Relaxed point defects in NaTiSi2O6 (C2/c)

Each is one defect in a periodic cell, named by the atoms that it adds and removes. Nearby atoms may have rearranged, and its site needn't be the most stable one. Unless it was free, the lattice is the bulk crystal's, which may come from another functional.

One O vacancy (Na12O71Si24Ti12, net moment 12 μB), relaxed in r2SCAN:
119
Lattice="-1.5346 -8.8817 5.0741 6.6499 0 10.1689 2.046 0 25.3912" pbc="T T T"
O 0.193 -0.649 3.25
Si 1.762 -0.714 3.707
O -0.109 -4.564 5.036
Na 2.845 -1.78 6.331
Si 0.057 -3.656 6.411
O 1.609 -3.843 6.897
O 1.124 -0.098 7.649
O 3.565 -2.257 8.601
Ti 2.195 -3.599 8.906
Si 4.19 -0.804 8.893
O 0.73 -2.245 9.163
O 0.861 -5.127 9.426
O 3.277 -0.028 10.014
O 0.37 -8.738 10.193
O 2.717 -3.65 10.945
O 2.798 -6.621 11.167
Si -0.577 -8.066 11.354
Ti 1.427 -5.264 11.445
Si 4.271 -3.604 11.424
Na 1.327 -1.758 11.416
Ti 6.311 -0.787 11.4
O -0.043 -6.611 11.724
O 4.913 -2.159 11.691
O 2.502 -8.858 12.553
O 4.407 -4.434 12.843
O 1.944 -5.189 13.48
O 2.036 -2.253 13.679
Na 5.632 -2.639 13.947
Na 0.576 -7.101 13.953
Si 3.495 -5.22 13.957
Ti 0.647 -3.575 13.98
Si 2.666 -0.805 13.961
O 4.117 -6.676 14.236
O 4.215 -0.773 14.443
O 1.755 -0.026 15.081
O 3.629 -4.405 15.382
O 1.168 -3.652 16.021
O 1.262 -6.625 16.217
O 6.213 -2.19 16.214
Si 1.89 -8.077 16.501
Na 4.766 -6.198 16.523
Si 2.717 -3.622 16.499
Ti 4.732 -0.836 16.489
O 3.356 -2.175 16.782
O 3.439 -8.097 16.98
O 0.981 -8.853 17.624
O 5.765 -4.319 17.75
O 2.859 -4.454 17.915
O 5.279 -0.682 18.498
O 0.4 -5.209 18.553
O 5.415 -6.678 18.753
Ti 3.958 -8.037 19.025
Si 1.95 -5.242 19.031
Si 6.837 -0.79 18.978
Si 5.949 -5.227 19.125
Na 4.043 -2.661 19.053
O 2.578 -6.694 19.309
O 2.679 -0.766 19.539
O 5.016 -4.545 20.29
O 2.09 -4.427 20.455
O 4.516 -8.185 21.039
O 4.64 -2.185 21.292
Si 0.349 -8.107 21.582
Na 3.284 -6.204 21.584
Si 1.169 -3.649 21.568
Ti 3.18 -0.842 21.583
Si 5.187 -3.633 21.661
O 1.791 -2.193 21.848
O 1.898 -8.099 22.058
O 6.746 -3.737 22.135
O 4.251 -4.316 22.826
O 6.234 -0.106 22.887
O 1.32 -4.475 22.985
O 3.742 -0.667 23.586
O 3.881 -6.68 23.827
Ti 2.42 -8.032 24.108
Na 2.503 -2.665 24.124
Si 5.302 -0.759 24.08
Si 4.422 -5.229 24.195
O 1.038 -6.696 24.398
O 5.844 -2.219 24.436
O 5.981 -5.116 24.67
O 5.466 -8.769 25.428
O 3.484 -4.546 25.361
O 2.97 -8.189 26.113
O 3.139 -2.173 26.357
Si 4.528 -8.081 26.591
Na 1.73 -6.206 26.659
Ti 6.541 -5.28 26.674
Si 3.659 -3.63 26.727
Na 6.371 -1.722 26.682
O 5.075 -6.628 26.949
O 5.215 -3.754 27.21
O 7.642 -0.009 27.8
O 2.719 -4.3 27.899
O 2.349 -6.678 28.874
O 7.165 -2.265 28.957
Ti 0.893 -8.021 29.211
Na 5.677 -7.123 29.185
Ti 5.77 -3.579 29.206
Si 7.782 -0.808 29.23
Si 2.884 -5.229 29.256
O 4.361 -2.175 29.44
O 4.438 -5.116 29.749
O 6.871 -0.015 30.34
O 3.951 -8.713 30.501
O 1.482 -8.125 31.182
O 6.267 -3.719 31.254
O 6.313 -6.67 31.482
Si 3.083 -7.835 31.658
Ti 4.967 -5.347 31.752
O 3.191 -8.839 33.042
O 5.511 -5.227 33.798
Na 4.162 -7.113 34.345
Si 7.062 -5.245 34.282
O 7.787 -0.758 34.759
O 7.208 -4.408 35.691
Si 5.471 -8.075 36.838
O 7.016 -8.112 37.324
